Relaxed structures from a DFT study of an adatom of Hf on free-standing monolayer InSe

They can include metastable forms and reference structures, such as a clean host or a free molecule. Learned potentials proposed many of the starting structures, and made any amorphous part.

A slab (HfIn72Se72, charge +2), relaxed in r2SCAN+rVV10:
145
Lattice="24.0428 0 0 -12.0214 20.8217 0 0 0 21" pbc="T T F"
Se 0.001 2.482 7.395
Se -9.868 19.578 7.39
Se 9.855 19.57 7.365
Se 4.008 2.314 7.745
Se 8.017 2.318 7.703
Se 12.019 2.311 7.714
Se 16.022 2.318 7.696
Se 20.033 2.323 7.72
Se -2.009 5.797 7.743
Se 2.01 5.791 7.75
Se 6.017 5.783 7.704
Se 10.019 5.784 7.711
Se 14.023 5.785 7.708
Se 18.025 5.788 7.696
Se 12.022 9.25 7.708
Se -4.005 9.258 7.71
Se 0.001 9.265 7.701
Se 4.005 9.254 7.712
Se 8.012 9.252 7.715
Se 16.032 9.255 7.714
Se -6.005 12.722 7.709
Se -2.003 12.723 7.717
Se 2.002 12.721 7.715
Se 6.005 12.718 7.706
Se 10.018 12.714 7.695
Se 14.027 12.714 7.695
Se -8.003 16.18 7.738
Se -3.996 16.187 7.7
Se -0.002 16.193 7.714
Se 3.991 16.184 7.693
Se 7.997 16.171 7.714
Se 12.028 16.184 7.716
Se -5.999 19.665 7.745
Se -2.004 19.662 7.711
Se 1.996 19.662 7.706
Se 5.983 19.66 7.714
In 12.005 20.808 8.162
In 1.951 3.447 8.917
In -1.955 3.45 8.904
In -10.009 17.399 8.898
In 10.003 17.389 8.872
In -8.058 20.786 8.912
In 8.04 20.788 8.873
In 8.045 0.018 8.994
In 12.019 -0.001 8.99
In 15.995 0.016 8.983
In 6.048 3.491 8.992
In 10.025 3.477 8.99
In 14.017 3.477 8.986
In 17.995 3.493 8.977
In 8.024 6.941 8.99
In 12.021 6.939 8.989
In 16.018 6.943 8.986
In 0 6.98 8.992
In 4.04 6.956 8.995
In 20.003 6.958 8.99
In -6.009 10.41 8.991
In -2.003 10.414 8.992
In 2.004 10.413 8.993
In 6.01 10.408 8.991
In 10.02 10.399 8.986
In 14.023 10.399 8.986
In 8.013 13.843 8.982
In 12.023 13.836 8.975
In 16.029 13.842 8.988
In -4.003 13.878 8.992
In 0 13.88 8.992
In 4.003 13.876 8.987
In -5.976 17.33 8.989
In -2 17.349 8.992
In 1.999 17.349 8.986
In 5.977 17.331 8.969
In 0.026 0.02 10.904
In 4.054 0.023 11.732
In 19.976 0.04 11.687
In 2.044 3.498 11.738
In 21.996 3.499 11.724
In 5.987 17.337 11.747
In 10.024 17.278 11.686
In 14.028 17.295 11.717
In 8.057 0.02 11.775
In 12.024 -0.001 11.778
In 15.995 0.018 11.765
In 6.071 3.505 11.776
In 10.03 3.478 11.779
In 14.015 3.478 11.775
In 17.974 3.508 11.762
In 8.028 6.945 11.78
In 12.022 6.94 11.776
In 16.016 6.946 11.776
In 0.002 6.978 11.768
In 4.048 6.966 11.776
In 19.998 6.966 11.771
In -6.009 10.411 11.779
In -2.001 10.415 11.781
In 2.004 10.415 11.781
In 6.013 10.412 11.779
In 10.02 10.397 11.775
In 14.024 10.396 11.775
In 8.014 13.842 11.765
In 12.025 13.81 11.76
In 16.033 13.835 11.769
In -4.002 13.88 11.78
In 0.002 13.881 11.778
In 4.006 13.881 11.774
In -5.978 17.333 11.765
In -1.999 17.348 11.78
In 2.004 17.349 11.774
Se 4.009 2.313 13.009
Se 20.033 2.311 12.993
Se -2.013 5.775 13.009
Se 2.014 5.779 13.015
Se -8.027 16.192 13.006
Se 8.035 16.204 12.998
Se 12.02 16.192 12.99
Se -6.011 19.675 13.013
Se 6.029 19.677 12.998
Se 8.024 2.317 13.072
Se 12.024 2.311 13.055
Se 16.025 2.316 13.06
Se 6.021 5.789 13.073
Se 10.022 5.785 13.059
Se 14.024 5.784 13.056
Se 18.025 5.787 13.066
Se -4.004 9.257 13.063
Se 0.001 9.257 13.072
Se 4.008 9.259 13.065
Se 8.015 9.256 13.056
Se 12.022 9.252 13.056
Se 16.031 9.254 13.055
Se -6.007 12.725 13.062
Se -2.002 12.725 13.057
Se 2.008 12.727 13.055
Se 6.013 12.73 13.058
Se 10.02 12.719 13.06
Se 14.025 12.715 13.064
Se -4.004 16.194 13.07
Se 0.005 16.196 13.055
Se 4.015 16.199 13.058
Se -1.999 19.661 13.064
Se 2.009 19.662 13.058
Se 9.912 19.603 13.187
Se -0.003 2.516 13.309
Se -9.852 19.565 13.292
Hf 0.031 0.022 13.635

A slab (HfIn72Se72, charge +2), relaxed in r2SCAN+rVV10:
145
Lattice="24.0428 0 0 -12.0214 20.8217 0 0 0 21" pbc="T T F"
Se -9.905 19.6 7.434
Se 0.054 2.359 7.489
Se 10 19.591 7.485
Se 6.038 5.79 7.649
Se 4.012 9.264 7.649
Se -7.996 16.168 7.628
Se -3.997 16.19 7.647
Se -5.978 19.663 7.628
Se 4.038 2.333 7.654
Se 8.041 2.317 7.667
Se 12.049 2.311 7.699
Se 16.044 2.301 7.696
Se -1.988 5.815 7.674
Se 2.016 5.801 7.712
Se 10.044 5.778 7.682
Se 14.048 5.77 7.711
Se 18.051 5.777 7.694
Se 8.027 9.247 7.669
Se 12.04 9.235 7.682
Se 16.045 9.232 7.697
Se -4.002 9.258 7.684
Se 0.005 9.273 7.664
Se -6.009 12.717 7.669
Se -2.005 12.727 7.668
Se 2 12.727 7.668
Se 6.004 12.715 7.651
Se 10.026 12.699 7.651
Se 14.036 12.7 7.666
Se -0.002 16.196 7.669
Se 3.993 16.183 7.667
Se 8.001 16.171 7.707
Se 12.023 16.157 7.651
Se 5.991 19.637 7.676
Se -1.995 19.668 7.671
Se 2.003 19.659 7.687
Se 20.113 2.27 7.814
In -11.934 20.764 8.572
In 8.023 0.002 8.941
In -1.854 3.497 8.869
In 2.013 3.451 8.879
In 6.054 3.49 8.936
In 18.046 3.463 8.904
In 8.038 6.939 8.948
In 4.062 6.967 8.933
In 2.018 10.419 8.942
In 6.02 10.405 8.935
In 10.031 10.392 8.948
In 8.018 13.82 8.935
In 12.027 13.835 8.936
In -8.012 13.873 8.94
In -4.009 13.887 8.94
In -0.004 13.884 8.946
In 4.007 13.865 8.943
In -6.001 17.346 8.907
In 10.036 17.346 8.872
In -9.992 17.354 8.852
In -2.009 17.35 8.942
In 8.067 20.681 8.869
In -8.004 20.798 8.852
In 10.035 3.471 8.961
In 14.031 3.467 8.986
In 12.032 6.935 8.972
In 16.035 6.938 8.985
In -4 6.963 8.957
In 0.015 6.99 8.957
In -6.007 10.421 8.962
In -1.996 10.428 8.953
In 14.033 10.396 8.96
In 1.992 17.337 8.956
In 5.976 17.314 8.957
In -0.007 20.814 8.965
In 3.991 20.804 8.96
In 23.865 0.102 11.312
In 3.94 0.01 11.641
In 13.983 17.407 11.642
In 7.974 0.005 11.727
In 6.061 3.496 11.722
In 10.027 3.471 11.75
In 2.137 3.551 11.693
In 17.819 3.594 11.679
In -1.735 3.71 11.655
In 8.039 6.939 11.737
In -4.025 7.003 11.738
In 0.027 7.031 11.743
In 4.081 6.997 11.713
In -2.006 10.444 11.741
In 2.018 10.431 11.73
In 6.021 10.406 11.723
In 10.031 10.391 11.737
In 14.029 10.402 11.748
In -6.023 10.452 11.747
In 8.003 13.792 11.715
In 12.026 13.826 11.721
In -4.025 13.904 11.727
In -0.015 13.89 11.732
In 3.998 13.86 11.731
In 16.004 13.914 11.726
In 10.017 17.188 11.685
In 1.975 17.338 11.744
In 5.949 17.283 11.744
In -6.035 17.366 11.692
In -2.032 17.356 11.728
In 7.941 20.475 11.654
In 3.945 20.807 11.742
In 14.007 3.47 11.78
In 12.027 6.938 11.759
In 16.02 6.957 11.778
In -0.04 20.813 11.75
Se 20.306 2.159 12.833
Se -10.264 19.809 12.797
Se 4.032 2.303 12.97
Se 8.018 2.311 13.019
Se 12.024 2.3 13.042
Se 2.051 5.839 12.966
Se 6.028 5.79 13.018
Se 10.028 5.778 13.032
Se -2.01 5.878 13.045
Se 12.032 9.249 13.031
Se -4.016 9.289 13.026
Se 0.007 9.303 13.035
Se 4.017 9.276 13.018
Se 8.02 9.251 13.009
Se 16.042 9.259 13.04
Se -2.024 12.749 13.014
Se 1.991 12.732 13.012
Se 5.998 12.706 13.019
Se 10.022 12.707 13.018
Se 14.03 12.722 13.018
Se -6.036 12.767 13.013
Se 7.993 16.129 12.969
Se -4.049 16.219 13
Se -0.031 16.2 13.016
Se 3.97 16.166 13.036
Se 12.044 16.18 12.971
Se -8.079 16.266 12.959
Se 5.93 19.624 13.047
Se -6.104 19.686 12.96
Se -2.052 19.666 13.015
Se 1.97 19.656 13.03
Se 16.055 2.289 13.069
Se 14.036 5.778 13.052
Se 18.067 5.775 13.067
Se 0.121 2.744 13.434
Se 9.724 19.35 13.413
Hf 22.399 0.954 13.566

A slab (HfIn72Se72, charge +2), relaxed in r2SCAN+rVV10:
145
Lattice="24.0428 0 0 -12.0214 20.8217 0 0 0 21" pbc="T T F"
Se 9.903 19.599 7.434
Se -0.055 2.367 7.479
Se -10.007 19.597 7.492
Se 20 2.33 7.646
Se 18.005 5.789 7.648
Se 14.016 12.698 7.648
Se 7.993 16.166 7.629
Se 5.975 19.66 7.628
Se 7.998 2.299 7.691
Se 11.993 2.308 7.696
Se 16 2.315 7.665
Se -2.018 5.809 7.703
Se 1.988 5.816 7.674
Se 5.99 5.777 7.693
Se 9.993 5.77 7.707
Se 13.998 5.776 7.678
Se 7.996 9.232 7.697
Se 12.002 9.235 7.679
Se 16.015 9.246 7.666
Se -4.012 9.265 7.651
Se -0.004 9.274 7.669
Se 4.001 9.258 7.689
Se -6.005 12.716 7.65
Se -1.999 12.726 7.672
Se 2.005 12.726 7.676
Se 6.007 12.716 7.674
Se 10.006 12.7 7.667
Se -8.006 16.176 7.714
Se -3.993 16.181 7.668
Se 0.002 16.194 7.675
Se 3.995 16.187 7.653
Se 12.023 16.158 7.654
Se -5.992 19.635 7.676
Se -2.003 19.656 7.687
Se 1.994 19.665 7.672
Se 3.931 2.267 7.809
In 11.924 20.778 8.571
In 8.001 20.798 8.849
In 16.019 0.001 8.941
In 1.857 3.495 8.864
In 5.996 3.461 8.901
In 17.988 3.488 8.932
In 22.024 3.458 8.863
In 16.004 6.938 8.945
In 19.98 6.968 8.933
In -2.019 10.418 8.945
In 14.011 10.391 8.945
In 18.021 10.406 8.933
In 12.016 13.834 8.935
In 16.023 13.82 8.933
In -4.008 13.864 8.945
In 4.008 13.885 8.948
In 8.011 13.872 8.942
In 2.008 17.349 8.947
In 6 17.345 8.91
In 9.991 17.353 8.851
In 14.002 17.353 8.881
In -8.066 20.681 8.87
In 10.011 3.466 8.981
In 14.006 3.47 8.959
In 8.007 6.937 8.982
In 12.011 6.934 8.968
In -0.016 6.989 8.956
In 4 6.962 8.959
In 1.995 10.427 8.96
In 6.007 10.42 8.966
In 10.009 10.395 8.96
In 0.003 13.882 8.953
In -5.976 17.313 8.959
In -1.994 17.335 8.959
In -3.992 20.804 8.957
In 0.006 20.813 8.964
In 0.178 0.106 11.31
In 20.102 0.008 11.638
In 10.06 17.402 11.639
In 16.069 0.004 11.727
In 14.015 3.47 11.747
In 17.981 3.493 11.718
In 6.223 3.591 11.676
In 21.897 3.551 11.676
In 1.741 3.705 11.65
In 16.004 6.938 11.734
In -0.029 7.027 11.743
In 4.024 6.999 11.74
In 19.965 6.993 11.714
In -2.018 10.428 11.733
In 2.005 10.441 11.748
In 10.013 10.402 11.748
In 14.011 10.39 11.734
In 18.021 10.403 11.722
In 12.019 13.826 11.721
In 16.04 13.789 11.713
In -3.998 13.858 11.733
In 0.015 13.888 11.74
In 4.025 13.902 11.735
In 8.038 13.913 11.729
In 14.028 17.199 11.696
In -5.946 17.281 11.746
In -1.975 17.336 11.747
In 2.032 17.355 11.734
In 6.035 17.364 11.695
In -7.941 20.468 11.656
In -3.944 20.806 11.738
In 0.041 20.811 11.749
In 10.035 3.468 11.775
In 12.015 6.936 11.756
In 8.022 6.955 11.776
In 6.022 10.449 11.752
Se 3.74 2.156 12.836
Se 10.264 19.805 12.79
Se 12.018 2.3 13.039
Se 16.024 2.311 13.017
Se 20.012 2.302 12.966
Se -2.05 5.83 12.966
Se 10.006 5.776 13.048
Se 14.015 5.777 13.028
Se 18.014 5.788 13.015
Se 2.007 5.871 13.045
Se 12.011 9.247 13.028
Se 16.022 9.249 13.007
Se -4.018 9.272 13.018
Se -0.008 9.297 13.039
Se 4.016 9.284 13.031
Se 8.002 9.257 13.041
Se -5.999 12.703 13.019
Se -1.992 12.729 13.017
Se 2.024 12.746 13.022
Se 10.014 12.722 13.018
Se 14.021 12.705 13.017
Se 6.037 12.764 13.018
Se -7.991 16.125 12.968
Se -3.969 16.163 13.039
Se 0.03 16.2 13.021
Se 4.05 16.219 13.005
Se 11.999 16.179 12.971
Se 8.08 16.265 12.961
Se -5.926 19.623 13.046
Se -1.97 19.656 13.029
Se 2.052 19.667 13.017
Se 6.105 19.686 12.96
Se 7.988 2.288 13.065
Se 5.976 5.771 13.066
Se -0.127 2.72 13.405
Se -9.7 19.343 13.442
Hf 1.651 0.943 13.566

A slab (HfIn72Se72), relaxed in r2SCAN+rVV10:
145
Lattice="24.0428 0 0 -12.0214 20.8217 0 0 0 21" pbc="T T F"
Se 0.008 2.353 6.897
Se 20.017 2.359 6.88
Se -9.916 19.59 6.859
Se 5.9 19.59 6.856
Se 4.023 2.325 7.023
Se 8.018 2.327 7.041
Se 12.009 2.327 7.039
Se 16.004 2.325 7.019
Se -2.007 5.789 7.039
Se -4.003 16.168 7.046
Se -0.011 16.167 7.045
Se 3.997 16.167 7.048
Se -5.969 19.643 7.005
Se 1.953 19.642 7.001
Se -2.008 19.653 7.02
Se 10.012 19.66 6.956
Se 2.02 5.804 7.066
Se 6.022 5.812 7.072
Se 10.014 5.816 7.081
Se 14.006 5.812 7.069
Se 18.007 5.806 7.064
Se -4.017 9.251 7.068
Se 0.002 9.251 7.069
Se 4.027 9.275 7.103
Se 8.023 9.295 7.121
Se 12.006 9.295 7.121
Se 16 9.277 7.103
Se -6.024 12.712 7.082
Se -2.007 12.703 7.07
Se 2.01 12.712 7.081
Se 6.044 12.769 7.126
Se 10.015 12.775 7.134
Se 13.984 12.77 7.127
Se -8.012 16.167 7.051
Se 8.111 16.294 7.275
Se 11.919 16.297 7.28
In -11.924 20.805 8.08
In 7.904 20.815 8.071
In 1.978 3.448 8.242
In 18.051 3.448 8.237
In 22.029 3.423 8.206
In -8.008 20.787 8.228
In 3.991 20.786 8.225
In 8.024 -0.001 8.299
In 12.005 -0.002 8.298
In 6.019 3.483 8.317
In 10.014 3.487 8.327
In 14.009 3.484 8.314
In -0.004 6.937 8.327
In 20.032 6.937 8.326
In -2.008 10.397 8.348
In -4.011 13.867 8.342
In -0.003 13.867 8.341
In -6.008 17.338 8.307
In -2.007 17.344 8.311
In 1.994 17.339 8.305
In -9.979 17.383 8.338
In 5.966 17.381 8.334
In 4.023 6.955 8.359
In 8.017 6.97 8.368
In 12.012 6.97 8.367
In 16.004 6.956 8.357
In 2.001 10.407 8.361
In 18.027 10.407 8.361
In 6.019 10.453 8.393
In 10.014 10.468 8.408
In 14.008 10.454 8.393
In -8.017 13.885 8.37
In 4.003 13.885 8.369
In 8.032 13.934 8.443
In 11.996 13.935 8.444
In 10.011 17.594 8.67
In 7.978 20.487 10.817
In 12.053 20.466 10.824
In 2.038 3.398 11.038
In 17.997 3.391 11.034
In 22.026 3.456 11.003
In -7.978 20.786 11.012
In 3.965 20.785 11.009
In 6.022 3.478 11.101
In 10.015 3.484 11.113
In 14.008 3.478 11.098
In 0 6.907 11.108
In 4.005 6.923 11.145
In 16.024 6.922 11.143
In 20.029 6.907 11.107
In -2.007 10.377 11.134
In 1.995 10.392 11.145
In 18.034 10.391 11.145
In -4.008 13.861 11.127
In -0.006 13.861 11.126
In -9.973 17.348 11.13
In -5.998 17.337 11.094
In -2.006 17.343 11.096
In 1.986 17.338 11.092
In 5.963 17.349 11.125
In -3.992 20.819 11.081
In -0.019 20.819 11.08
In 8.013 6.966 11.154
In 12.017 6.965 11.153
In 6.014 10.45 11.18
In 14.015 10.45 11.18
In 10.015 10.475 11.196
In -8.012 13.877 11.155
In 3.998 13.878 11.154
In 8.047 13.985 11.221
In 11.982 13.986 11.222
In 10.016 18.027 11.577
Se -0.08 2.167 12.348
Se 4.008 2.27 12.334
Se 16.022 2.269 12.329
Se -9.951 19.696 12.33
Se -5.991 19.665 12.345
Se 1.979 19.664 12.344
Se 5.944 19.698 12.321
Se 20.105 2.176 12.375
Se 8.012 2.307 12.373
Se 12.018 2.307 12.372
Se -2.007 5.705 12.359
Se 1.981 5.688 12.365
Se 18.048 5.684 12.358
Se 6.011 5.771 12.412
Se 10.015 5.786 12.413
Se 14.018 5.77 12.411
Se -4.007 9.201 12.408
Se -0.007 9.202 12.408
Se 3.999 9.236 12.421
Se 16.03 9.235 12.42
Se 8.012 9.27 12.445
Se 12.017 9.27 12.445
Se -6.002 12.703 12.417
Se -2.007 12.693 12.402
Se 1.989 12.704 12.417
Se 6.013 12.769 12.448
Se 14.015 12.769 12.449
Se -7.976 16.194 12.414
Se -3.999 16.185 12.381
Se -0.012 16.185 12.38
Se 3.965 16.196 12.411
Se 8.016 16.338 12.415
Se 12.013 16.339 12.417
Se -2.005 19.66 12.371
Se 10.014 12.772 12.507
Hf 22.034 0.314 12.718
Se 9.999 19.202 14.144

A slab (HfIn72Se72, net moment 2 μB), relaxed in r2SCAN+rVV10:
145
Lattice="24.0428 0 0 -12.0214 20.8217 0 0 0 21" pbc="T T F"
Se -0.003 2.562 7.344
Se -9.803 19.54 7.341
Se 9.799 19.542 7.342
Se 8.005 2.316 7.834
Se 16.032 2.317 7.831
Se 6.007 5.776 7.833
Se 10.015 5.783 7.85
Se 14.021 5.784 7.849
Se 18.029 5.777 7.831
Se -4.008 9.252 7.85
Se -0.003 9.262 7.836
Se 4.002 9.251 7.849
Se 12.018 9.254 7.849
Se 6.009 12.728 7.847
Se 10.022 12.73 7.832
Se 14.016 12.73 7.832
Se -4.003 16.191 7.837
Se 3.997 16.19 7.832
Se 2.004 19.664 7.847
Se 3.972 2.293 7.909
Se 12.018 2.31 7.858
Se 20.065 2.295 7.903
Se -2.008 5.771 7.896
Se 2.003 5.769 7.898
Se 8.009 9.256 7.858
Se 16.028 9.256 7.858
Se -6.015 12.729 7.851
Se -2.009 12.723 7.862
Se 2.003 12.723 7.86
Se -8.029 16.201 7.901
Se -0.003 16.197 7.861
Se 8.024 16.201 7.898
Se 12.02 16.234 7.907
Se -6.024 19.673 7.902
Se -2.011 19.664 7.851
Se 6.019 19.673 7.898
In 24.038 -0.001 8.031
In 8.018 0.014 9.132
In 16.019 0.014 9.127
In -1.87 3.384 9.055
In 1.861 3.382 9.058
In 6.012 3.472 9.122
In 10.007 3.468 9.123
In 14.03 3.468 9.121
In 18.026 3.472 9.119
In 4.02 6.938 9.129
In 8.006 6.935 9.122
In 12.018 6.941 9.124
In 16.031 6.935 9.121
In 20.017 6.938 9.127
In -0.002 6.963 9.132
In -6.006 10.416 9.127
In -2.003 10.405 9.129
In 1.998 10.405 9.128
In 6 10.416 9.126
In 10.017 10.42 9.121
In 14.019 10.42 9.121
In -4.013 13.888 9.13
In -0.002 13.881 9.132
In 4.008 13.888 9.126
In 8.02 13.869 9.127
In 12.019 13.879 9.12
In 16.016 13.869 9.129
In -5.993 17.34 9.137
In 5.986 17.339 9.131
In -2.013 17.351 9.13
In 2.008 17.351 9.127
In -10.027 17.519 9.059
In 10.022 17.516 9.055
In -8.164 20.743 9.06
In 8.155 20.747 9.056
In -0.003 20.812 9.126
In -11.992 20.804 10.675
In 8.014 0.012 11.908
In 16.024 0.013 11.903
In -1.882 3.37 11.881
In 1.879 3.367 11.884
In 6.016 3.473 11.899
In 10.008 3.469 11.91
In 14.031 3.469 11.908
In 18.024 3.473 11.896
In 4.016 6.936 11.905
In 8.006 6.935 11.909
In 12.018 6.941 11.907
In 16.031 6.935 11.908
In 20.02 6.937 11.902
In -0.002 6.952 11.907
In -6.006 10.415 11.913
In -2.003 10.403 11.916
In 1.997 10.403 11.916
In 6.001 10.415 11.911
In 10.018 10.42 11.908
In 14.019 10.42 11.908
In -4.014 13.888 11.918
In -0.003 13.881 11.915
In 4.009 13.889 11.914
In 8.022 13.874 11.903
In 12.019 13.876 11.898
In 16.017 13.872 11.905
In -6.004 17.345 11.911
In 5.997 17.344 11.906
In -2.015 17.351 11.917
In 2.01 17.351 11.914
In -10.047 17.515 11.887
In 10.037 17.51 11.881
In -8.17 20.76 11.888
In -0.002 20.813 11.912
In 8.157 20.763 11.883
Se 3.961 2.286 13.086
Se 20.078 2.287 13.083
Se -2.013 5.743 13.114
Se 2.006 5.741 13.116
Se -8.055 16.209 13.117
Se 8.048 16.211 13.115
Se 12.017 16.249 13.084
Se -6.044 19.69 13.12
Se 6.04 19.688 13.115
Se 8.003 2.319 13.197
Se 12.02 2.314 13.176
Se 16.037 2.319 13.194
Se 6.008 5.773 13.195
Se 10.015 5.784 13.182
Se 14.023 5.784 13.181
Se 18.03 5.772 13.192
Se -4.009 9.246 13.189
Se 4.004 9.247 13.189
Se -0.003 9.252 13.205
Se 8.012 9.255 13.175
Se 12.019 9.255 13.181
Se 16.026 9.254 13.175
Se -6.019 12.728 13.191
Se -2.009 12.721 13.185
Se 2.006 12.722 13.183
Se 6.014 12.73 13.187
Se 10.025 12.732 13.194
Se 14.012 12.731 13.194
Se -4.01 16.194 13.208
Se -0.001 16.198 13.184
Se 4.006 16.195 13.204
Se -2.011 19.667 13.19
Se 2.009 19.667 13.187
Hf 0.008 0 13.33
Se -0.004 2.568 13.642
Se 9.801 19.542 13.636
Se -9.792 19.533 13.659

A slab (HfIn72Se72), relaxed in r2SCAN+rVV10:
145
Lattice="24.0428 0 0 -12.0214 20.8217 0 0 0 21" pbc="T T F"
Se -0.159 2.635 7.206
Se 9.626 19.474 7.348
Se 19.992 2.321 7.838
Se 7.969 16.133 7.837
Se 3.962 16.15 7.85
Se -5.884 19.593 7.829
Se 5.858 19.633 7.802
Se 4.095 2.28 7.859
Se 8.032 2.315 7.903
Se 12.016 2.315 7.898
Se 15.993 2.321 7.851
Se 6.003 5.797 7.924
Se 10.013 5.79 7.908
Se 14.017 5.796 7.895
Se 18.021 5.81 7.864
Se -2.026 5.915 7.885
Se 0.02 9.213 7.927
Se -4.022 9.284 7.897
Se 8.014 9.25 7.902
Se 12.024 9.26 7.897
Se 16.028 9.269 7.905
Se -6.014 12.737 7.905
Se -1.997 12.697 7.909
Se 1.994 12.685 7.904
Se 5.984 12.676 7.877
Se 10.027 12.723 7.869
Se 14.03 12.737 7.894
Se -3.99 16.163 7.906
Se -0.009 16.168 7.893
Se 12.076 16.231 7.912
Se -1.981 19.65 7.89
Se 1.958 19.652 7.869
Se 2 5.591 8.008
Se 3.982 9.175 7.951
Se -8.017 16.222 7.951
Se -10.031 19.747 8.099
In 23.322 0.336 8.418
In -1.936 3.522 8.937
In 9.979 17.41 8.986
In 7.92 20.746 8.961
In 15.955 0.014 9.139
In 1.819 3.014 9.089
In 17.992 3.489 9.115
In 7.993 13.834 9.135
In 5.964 17.321 9.09
In -7.804 20.807 9.137
In 8.058 -0.002 9.168
In 12.014 0.002 9.176
In 6.024 3.482 9.179
In 10.021 3.477 9.182
In 14.015 3.481 9.164
In 3.952 6.842 9.235
In 0.062 6.888 9.208
In 8.009 6.943 9.191
In 12.015 6.949 9.177
In 16.024 6.949 9.166
In 19.999 6.981 9.178
In -6.014 10.429 9.186
In -1.988 10.379 9.182
In 2.003 10.382 9.206
In 5.989 10.369 9.176
In 10.017 10.415 9.165
In 14.021 10.423 9.174
In -8.013 13.889 9.183
In -3.994 13.858 9.188
In 0.003 13.859 9.179
In 3.996 13.852 9.158
In 12.017 13.889 9.152
In -5.97 17.336 9.195
In -1.996 17.34 9.174
In 1.991 17.339 9.15
In -9.999 17.397 9.257
In 1.181 0.377 10.343
In -1.911 3.429 11.757
In 10.054 17.355 11.782
In 8.029 20.818 11.76
In 16.017 0.014 11.918
In 18.018 3.487 11.892
In 1.966 3.712 11.903
In 4.013 13.885 11.944
In 8.022 13.87 11.913
In 12.031 13.866 11.935
In 2.01 17.354 11.936
In 6.005 17.353 11.87
In 8.009 0.005 11.956
In 12.024 0.004 11.96
In 3.938 0.063 11.976
In 6.019 3.493 11.963
In 10.023 3.477 11.967
In 14.03 3.475 11.95
In -3.998 6.93 11.954
In 8.018 6.948 11.975
In 12.025 6.944 11.961
In 16.039 6.939 11.953
In 0.056 6.964 11.999
In 4.003 6.961 12.025
In -5.996 10.404 11.971
In -2 10.414 11.966
In 2.006 10.418 11.991
In 6.022 10.426 11.959
In 10.024 10.415 11.952
In 14.03 10.413 11.96
In -8.002 13.871 11.964
In -4.004 13.886 11.971
In 0.005 13.882 11.964
In -5.999 17.381 11.981
In -1.997 17.356 11.959
In -9.998 17.41 12.057
Hf -11.784 20.68 12.912
Se 20.098 2.294 13.024
Se -1.982 5.696 13.138
Se 8.055 16.232 13.102
Se 6.056 19.685 13.113
Se 8.019 2.316 13.234
Se 12.035 2.317 13.235
Se 16.052 2.315 13.207
Se 3.956 2.39 13.183
Se 10.029 5.79 13.244
Se 14.034 5.785 13.229
Se 18.041 5.763 13.223
Se -3.996 9.236 13.245
Se 8.026 9.271 13.239
Se 12.026 9.261 13.233
Se 16.032 9.25 13.234
Se -6.003 12.718 13.248
Se -2.001 12.731 13.242
Se 2.016 12.747 13.244
Se 10.021 12.738 13.217
Se 14.024 12.731 13.236
Se 6.028 12.751 13.222
Se -3.998 16.203 13.243
Se 0.014 16.204 13.227
Se 4.033 16.213 13.199
Se 11.977 16.21 13.179
Se 9.954 19.619 13.209
Se -6.019 19.698 13.237
Se -2.001 19.67 13.231
Se 2.02 19.666 13.217
Se 0.03 2.347 13.314
Se 6.031 5.792 13.265
Se -0.012 9.283 13.268
Se 4.032 9.297 13.262
Se -7.988 16.176 13.253
Se 2.021 5.932 13.421
Se -9.735 19.506 13.794
